Relaxed point defects in SrNb2O6 (Pbcn)

Each is one defect in a periodic cell, named by the atoms that it adds and removes. Nearby atoms may have rearranged, and its site needn't be the most stable one. Unless it was free, the lattice is the bulk crystal's, which may come from another functional.

Nb in place of one O atom (Nb33O95Sr16, charge +6, atomic moments summing to 0.9 μB), loosely relaxed in r2SCAN:
144
Lattice="0 -11.8508 0 0 -5.9254 10.5912 -15.4361 0 0" pbc="T T T"
O -13.831 -9.283 0.02
O -6.182 -11.51 0.149
O -1.568 -8.55 0.154
O -6.157 -5.604 0.157
O -1.572 -2.623 0.196
O -13.972 -6.459 0.445
O -9.144 -9.467 0.532
O -9.17 -3.549 0.528
O -14.03 -0.557 0.625
O -3.751 -9.691 0.677
O -3.967 -6.727 0.661
O -3.751 -3.777 0.694
O -3.984 -0.809 0.678
Nb -10.255 -10.763 1.037
Nb -12.865 -7.734 1.025
Nb -10.231 -4.865 1.085
Nb -12.893 -1.833 1.117
Sr -7.606 -7.506 1.297
Sr -0.108 -4.527 1.326
Sr -7.619 -1.58 1.343
Sr -0.133 -10.453 1.377
Nb -5.122 -10.743 1.583
Nb -2.608 -7.765 1.598
Nb -5.119 -4.835 1.617
Nb -2.633 -1.849 1.636
O -11.7 -3.848 1.923
O -11.47 -12.737 2.026
O -11.679 -9.778 2.003
O -11.444 -6.754 1.964
O -1.456 -12.419 2.099
O -6.264 -9.432 2.054
O -1.448 -6.463 2.062
O -6.272 -3.53 2.073
O -9.331 -11.486 2.591
O -13.838 -8.457 2.626
O -9.233 -5.553 2.581
O -13.833 -2.612 2.604
O -6.155 -12.14 2.796
O -1.563 -9.13 2.815
O -6.166 -6.224 2.802
O -1.571 -3.268 2.816
O -9.14 -8.328 3.145
O -13.984 -5.422 3.157
O -9.149 -2.419 3.195
O -14.007 -11.225 3.26
O -3.997 -10.991 3.307
O -3.758 -8.037 3.316
O -3.974 -5.084 3.329
O -3.755 -2.117 3.342
Nb -12.853 -9.9 3.56
Nb -10.208 -6.993 3.601
Nb -12.816 -4.153 3.582
Nb -10.262 -12.974 3.656
Sr -7.58 -10.249 3.925
Sr -0.115 -13.241 3.976
Sr -0.149 -7.264 3.995
Sr -7.581 -4.315 3.984
Nb -2.677 -9.914 4.214
Nb -5.117 -12.91 4.259
Nb -5.119 -6.986 4.255
Nb -2.607 -4.045 4.263
O -11.746 -8.004 4.478
O -1.498 -11.23 4.627
O -6.285 -14.201 4.723
O -11.62 -13.947 4.705
O -6.26 -8.294 4.731
O -1.44 -5.335 4.749
O -11.508 -5.102 4.671
O -11.561 -10.903 4.851
O -9.268 -12.133 5.198
O -9.323 -6.325 5.208
O -13.807 -3.444 5.212
O -1.558 -14.511 5.46
O -6.15 -11.511 5.453
O -13.743 -9.456 5.535
O -1.612 -8.52 5.477
O -6.164 -5.595 5.46
O -9.033 -9.363 5.802
O -9.119 -3.56 5.837
O -14.005 -12.618 5.918
O -3.969 -12.682 5.975
O -3.725 -9.724 5.985
O -14.074 -6.78 6.046
O -3.984 -6.709 5.967
O -3.752 -3.775 5.98
Nb -12.592 -7.768 6.168
Nb -10.043 -10.727 6.302
Nb -10.216 -4.877 6.295
Nb -12.73 -14.216 6.378
Nb -12.97 -11.142 6.413
Sr -7.608 -13.429 6.634
Sr -7.591 -7.481 6.642
Sr -0.552 -10.451 6.656
Sr -0.098 -4.576 6.668
Nb -2.65 -13.774 6.899
Nb -5.112 -10.743 6.913
Nb -2.646 -7.721 6.934
Nb -5.121 -4.819 6.915
O -11.66 -15.626 7.279
O -11.668 -12.532 7.275
O -11.727 -9.527 7.323
O -11.498 -6.735 7.306
O -6.279 -15.367 7.371
O -1.46 -12.497 7.389
O -6.268 -9.447 7.386
O -1.482 -6.438 7.429
O -13.847 -14.505 7.914
O -9.356 -11.427 7.915
O -9.311 -5.57 7.863
O -1.571 -15.149 8.113
O -6.148 -12.14 8.099
O -13.979 -10.622 8.129
O -6.166 -6.198 8.112
O -1.583 -9.063 8.18
O -9.221 -14.209 8.424
O -9.172 -8.305 8.488
O -3.762 -13.997 8.623
O -3.945 -10.995 8.615
O -3.803 -8.041 8.61
O -14.003 -5.371 8.555
O -3.968 -5.09 8.618
Nb -10.331 -12.95 9.011
Nb -10.236 -6.973 9.003
Nb -12.884 -15.947 9.118
Nb -12.6 -9.82 9.233
Sr -7.64 -16.16 9.257
Sr -0.122 -13.25 9.271
Sr -7.609 -10.241 9.29
Sr -0.142 -7.244 9.332
Nb -5.107 -12.925 9.548
Nb -2.623 -15.904 9.566
Nb -2.637 -9.935 9.595
Nb -5.133 -6.989 9.565
O -11.769 -8.059 9.836
O -11.712 -13.976 9.93
O -11.454 -16.969 9.951
O -6.279 -14.217 9.996
O -1.414 -11.215 9.965
O -11.526 -11.106 9.986
O -6.294 -8.286 10.029
O -1.459 -17.191 10.072
O -9.351 -12.247 10.51
O -13.884 -9.205 10.474
O -9.302 -6.324 10.542

Nb in place of one Sr atom (Nb33O96Sr15, charge +3), loosely relaxed in r2SCAN:
144
Lattice="0 -11.8508 0 0 -5.9254 10.5912 -15.4361 0 0" pbc="T T T"
O -6.102 -11.517 0.089
O -6.12 -5.597 0.097
O -1.594 -2.564 0.095
O -14.189 -9.548 0.229
O -9.14 -3.58 0.542
O -3.722 -9.699 0.645
O -9.171 -9.475 0.568
O -3.934 -6.72 0.642
O -14.053 -6.573 0.568
O -3.879 -0.812 0.628
O -3.752 -3.759 0.653
O -14.208 -0.472 0.67
Nb -12.931 -1.793 1.049
Nb -10.328 -10.755 1.064
Nb -12.841 -7.775 1.132
Nb -10.335 -4.822 1.052
Nb -0.002 -10.62 1.314
Sr -7.719 -7.503 1.32
Sr -0.003 -4.546 1.32
Sr -7.719 -1.602 1.319
Nb -2.602 -7.774 1.508
Nb -5.116 -10.759 1.576
Nb -5.107 -4.824 1.588
Nb -2.512 -1.8 1.59
O -11.568 -12.661 2.014
O -1.241 -12.333 1.974
O -11.719 -9.699 1.997
O -11.506 -6.723 1.997
O -11.686 -3.758 1.99
O -6.273 -9.478 2.072
O -1.387 -6.576 2.076
O -6.3 -3.58 2.098
O -1.253 -9.556 2.414
O -9.341 -11.517 2.55
O -9.323 -5.598 2.542
O -13.847 -2.567 2.539
O -6.103 -12.19 2.74
O -13.768 -8.391 2.686
O -6.048 -6.333 2.73
O -1.541 -3.224 2.751
O -14.269 -11.036 2.923
O -3.87 -11.023 3.227
O -9.144 -8.308 3.216
O -13.996 -5.292 3.196
O -9.176 -2.399 3.196
O -3.566 -8.162 3.29
O -3.913 -5.087 3.268
O -3.716 -2.081 3.274
Nb -10.34 -12.974 3.69
Nb -12.871 -9.941 3.693
Nb -10.305 -7.029 3.708
Nb -12.81 -4.041 3.699
Sr -0.003 -13.236 3.986
Sr -7.719 -10.288 3.96
Sr -15.418 -7.237 3.985
Sr -7.721 -4.376 3.986
Nb -5.133 -12.979 4.237
Nb -2.565 -10.01 4.213
Nb -5.042 -7.073 4.21
Nb -2.585 -4.027 4.226
O -11.57 -11.018 4.626
O -11.702 -8.123 4.589
O -11.485 -5.112 4.649
O -6.303 -14.254 4.714
O -11.7 -13.99 4.664
O -1.396 -11.281 4.696
O -6.202 -8.346 4.702
O -1.409 -5.301 4.696
O -9.363 -12.231 5.193
O -13.865 -9.286 5.191
O -9.314 -6.311 5.211
O -13.867 -3.303 5.188
O -1.561 -8.556 5.325
O -1.577 -14.458 5.412
O -6.125 -11.525 5.375
O -6.072 -5.638 5.364
O -14.013 -12.424 5.835
O -3.7 -9.831 5.874
O -9.157 -9.533 5.882
O -3.912 -6.816 5.919
O -13.973 -6.517 5.859
O -3.74 -3.827 5.934
O -9.183 -3.581 5.874
O -3.984 -12.74 5.958
Nb -12.83 -7.821 6.338
Nb -12.898 -13.739 6.355
Nb -10.342 -10.799 6.358
Nb -10.33 -4.876 6.364
Sr -7.757 -13.473 6.626
Sr -0.017 -10.483 6.63
Sr -7.681 -7.549 6.606
Sr -15.427 -4.556 6.601
Nb -2.609 -13.749 6.893
Nb -5.106 -10.799 6.864
Nb -2.543 -7.821 6.869
Nb -5.104 -4.875 6.871
O -11.532 -12.737 7.31
O -11.701 -9.748 7.299
O -11.458 -6.812 7.278
O -11.74 -15.757 7.352
O -6.285 -15.456 7.351
O -1.465 -12.446 7.374
O -6.256 -9.507 7.356
O -1.428 -6.505 7.388
O -13.865 -8.532 7.818
O -13.88 -14.479 7.898
O -9.372 -11.564 7.867
O -9.313 -5.601 7.855
O -1.576 -15.212 8.043
O -6.126 -12.235 8.019
O -1.577 -9.231 8.041
O -6.078 -6.303 8.04
O -9.243 -14.273 8.526
O -14.032 -11.227 8.534
O -9.14 -8.328 8.518
O -14.046 -5.347 8.54
O -3.737 -14.052 8.647
O -3.954 -11.037 8.582
O -3.743 -8.065 8.563
O -3.871 -5.094 8.606
Nb -12.869 -15.929 9.008
Nb -10.398 -12.995 9.019
Nb -12.861 -9.949 9.006
Nb -10.307 -7.051 8.996
Sr -0.023 -13.166 9.248
Sr -7.717 -10.301 9.242
Sr -0.008 -7.308 9.241
Sr -7.719 -16.212 9.273
Nb -2.579 -15.863 9.538
Nb -5.138 -12.954 9.521
Nb -2.629 -9.968 9.534
Nb -5.098 -7.052 9.542
O -11.88 -14.084 9.937
O -11.571 -16.943 10.005
O -6.299 -14.232 10.015
O -1.443 -11.219 10.035
O -11.528 -11.006 9.963
O -6.265 -8.326 10.033
O -11.726 -7.999 9.962
O -1.176 -16.961 10.312
O -1.672 -14.317 10.547
O -9.396 -12.261 10.502
O -13.903 -9.143 10.479
O -9.338 -6.263 10.493

Nb in place of one Sr atom (Nb33O96Sr15, charge +2, atomic moments summing to 0.9 μB), loosely relaxed in r2SCAN:
144
Lattice="0 -11.8508 0 0 -5.9254 10.5912 -15.4361 0 0" pbc="T T T"
O -6.103 -11.529 0.101
O -6.127 -5.592 0.105
O -1.587 -2.572 0.106
O -14.121 -9.56 0.174
O -9.142 -3.583 0.533
O -3.761 -9.708 0.628
O -9.171 -9.48 0.57
O -14.05 -6.586 0.554
O -3.874 -0.82 0.628
O -3.949 -6.746 0.655
O -3.746 -3.765 0.659
O -14.157 -0.483 0.69
Nb -10.335 -4.826 1.043
Nb -10.326 -10.764 1.066
Nb -12.841 -7.792 1.119
Nb -12.897 -1.833 1.061
Nb -15.355 -10.701 1.269
Sr -7.715 -7.503 1.322
Sr -0.01 -4.555 1.322
Sr -7.713 -1.606 1.315
Nb -2.585 -7.797 1.536
Nb -5.118 -10.753 1.589
Nb -5.104 -4.83 1.589
Nb -2.507 -1.79 1.589
O -11.534 -12.673 2.005
O -1.218 -12.323 1.956
O -11.716 -9.716 1.996
O -11.506 -6.733 1.989
O -11.695 -3.749 1.975
O -6.285 -9.476 2.078
O -1.394 -6.564 2.084
O -6.291 -3.576 2.095
O -1.404 -9.506 2.481
O -9.329 -5.586 2.541
O -13.854 -2.579 2.542
O -9.333 -11.516 2.553
O -6.126 -12.195 2.743
O -13.765 -8.394 2.678
O -6.068 -6.313 2.743
O -1.537 -3.219 2.752
O -14.258 -11.022 3.011
O -9.148 -8.304 3.213
O -13.993 -5.305 3.192
O -9.171 -2.4 3.198
O -3.913 -11.031 3.252
O -3.619 -8.128 3.304
O -3.92 -5.076 3.276
O -3.704 -2.067 3.272
Nb -10.332 -12.973 3.697
Nb -12.869 -9.936 3.706
Nb -10.308 -7.025 3.706
Nb -12.817 -4.047 3.699
Sr -15.431 -13.234 3.991
Sr -7.72 -10.288 3.968
Sr -15.427 -7.259 3.984
Sr -7.711 -4.37 3.986
Nb -2.505 -10.002 4.125
Nb -5.128 -12.957 4.232
Nb -5.062 -7.067 4.222
Nb -2.586 -4.021 4.224
O -11.561 -11.027 4.641
O -11.701 -8.106 4.595
O -11.483 -5.102 4.646
O -6.285 -14.248 4.713
O -11.7 -13.991 4.66
O -1.414 -11.306 4.698
O -6.234 -8.337 4.706
O -1.411 -5.299 4.69
O -9.351 -12.232 5.197
O -13.857 -9.269 5.221
O -9.315 -6.303 5.206
O -13.867 -3.314 5.188
O -1.559 -8.581 5.333
O -1.578 -14.456 5.409
O -6.129 -11.525 5.382
O -6.086 -5.63 5.38
O -14.015 -12.441 5.855
O -3.711 -9.792 5.876
O -9.165 -9.526 5.88
O -3.925 -6.807 5.93
O -13.978 -6.507 5.853
O -3.745 -3.82 5.929
O -9.174 -3.574 5.875
O -3.98 -12.723 5.953
Nb -12.839 -7.81 6.344
Nb -12.889 -13.752 6.361
Nb -10.347 -10.796 6.357
Nb -10.325 -4.864 6.367
Sr -7.727 -13.46 6.629
Sr -0.032 -10.484 6.618
Sr -7.687 -7.542 6.607
Sr -0.007 -4.558 6.606
Nb -5.08 -10.769 6.846
Nb -2.612 -13.737 6.89
Nb -2.563 -7.844 6.86
Nb -5.098 -4.869 6.878
O -11.732 -15.741 7.343
O -11.528 -12.74 7.31
O -11.701 -9.748 7.303
O -6.253 -9.495 7.35
O -11.452 -6.805 7.277
O -6.279 -15.45 7.361
O -1.465 -12.438 7.377
O -1.427 -6.532 7.36
O -13.859 -8.516 7.837
O -13.878 -14.491 7.899
O -9.371 -11.56 7.866
O -9.308 -5.595 7.855
O -1.59 -15.195 8.028
O -6.119 -12.217 8.036
O -6.097 -6.301 8.045
O -1.572 -9.232 8.052
O -9.224 -14.269 8.522
O -14.042 -11.229 8.524
O -9.139 -8.325 8.516
O -14.029 -5.369 8.521
O -3.751 -14.029 8.623
O -3.946 -11.024 8.577
O -3.742 -8.07 8.572
O -3.892 -5.112 8.594
Nb -12.874 -15.939 9.018
Nb -10.386 -12.997 9.015
Nb -12.867 -9.957 9.002
Nb -10.306 -7.048 8.995
Sr -0.035 -13.182 9.245
Sr -7.701 -10.302 9.229
Sr -0.025 -7.299 9.249
Sr -7.709 -16.214 9.278
Nb -2.59 -15.864 9.535
Nb -5.135 -12.953 9.529
Nb -2.629 -9.971 9.538
Nb -5.1 -7.042 9.535
O -11.854 -14.084 9.93
O -11.55 -16.953 9.985
O -6.307 -14.23 10.015
O -1.443 -11.226 10.037
O -11.53 -11.014 9.959
O -6.26 -8.325 10.028
O -11.715 -8.016 9.959
O -1.235 -16.957 10.242
O -9.392 -12.261 10.504
O -13.901 -9.162 10.481
O -9.331 -6.271 10.492
O -1.685 -14.318 10.556
